Relaxed crystal structures

LiGaSi2O6 (C2/c), relaxed in r2SCAN+rVV10:
{"group": "C2/c", "cell": {"a": 9.529, "b": 8.55, "c": 5.263, "beta": 110.2}, "sites": [["Li", "4e", 0, 0.2401, 0.25], ["Ga", "4e", 0, 0.5974, 0.25], ["Si", "8f", 0.2026, 0.0916, 0.7379], ["O", "8f", 0.1137, 0.4153, 0.1453], ["O", "8f", 0.1337, 0.2631, 0.6705], ["O", "8f", 0.1422, -0.0034, 0.4529]]}

K2ZnSi2O6 (C2221), relaxed in r2SCAN+rVV10:
{"group": "C222_1", "cell": {"a": 6.212, "b": 9.502, "c": 10.419}, "sites": [["K", "8c", 0.1145, 0.1723, 0.4254], ["Zn", "4b", 0, 0.8056, 0.25], ["Si", "8c", 0.1532, 0.4838, 0.6364], ["O", "4a", 0.4883, 0, 0], ["O", "4b", 0, 0.4499, 0.25], ["O", "8c", 0.1359, 0.0803, 0.8785], ["O", "8c", 0.2031, 0.3208, 0.6642]]}

K2Si4O9 (P63/m), relaxed in r2SCAN+rVV10:
{"group": "P6_3/m", "cell": {"a": 6.582, "c": 9.516}, "sites": [["K", "4f", "1/3", "2/3", 0.0561], ["Si", "2b", 0, 0, 0], ["Si", "6h", 0.3646, 0.1287, 0.25], ["O", "6h", 0.4884, 0.4163, 0.25], ["O", "12i", 0.0178, 0.7869, 0.6059]]}

RbAlSiO4 (Pna21), relaxed in r2SCAN+rVV10:
{"group": "Pna2_1", "cell": {"a": 8.653, "b": 9.161, "c": 5.315}, "sites": [["Rb", "4a", 0.0009, 0.211, 0], ["Al", "4a", 0.1899, 0.5821, 0.0186], ["Si", "4a", 0.1952, 0.4167, 0.519], ["O", "4a", 0.0094, 0.4191, 0.5153], ["O", "4a", 0.2385, 0.9576, 0.7412], ["O", "4a", 0.239, 0.035, 0.2217], ["O", "4a", 0.2484, 0.7561, 0.1054]]}

ThSiO4 (P21/c), relaxed in r2SCAN+rVV10:
{"group": "P2_1/c", "cell": {"a": 6.496, "b": 6.963, "c": 8.083, "beta": 126}, "sites": [["Th", "4e", 0.1833, 0.1547, 0.2825], ["Si", "4e", 0.3105, 0.6629, 0.1978], ["O", "4e", 0.1071, 0.6604, 0.6116], ["O", "4e", 0.1784, 0.0018, 0.7495], ["O", "4e", 0.3442, 0.6068, 0.0195], ["O", "4e", 0.3973, 0.2148, 0.1198]]}
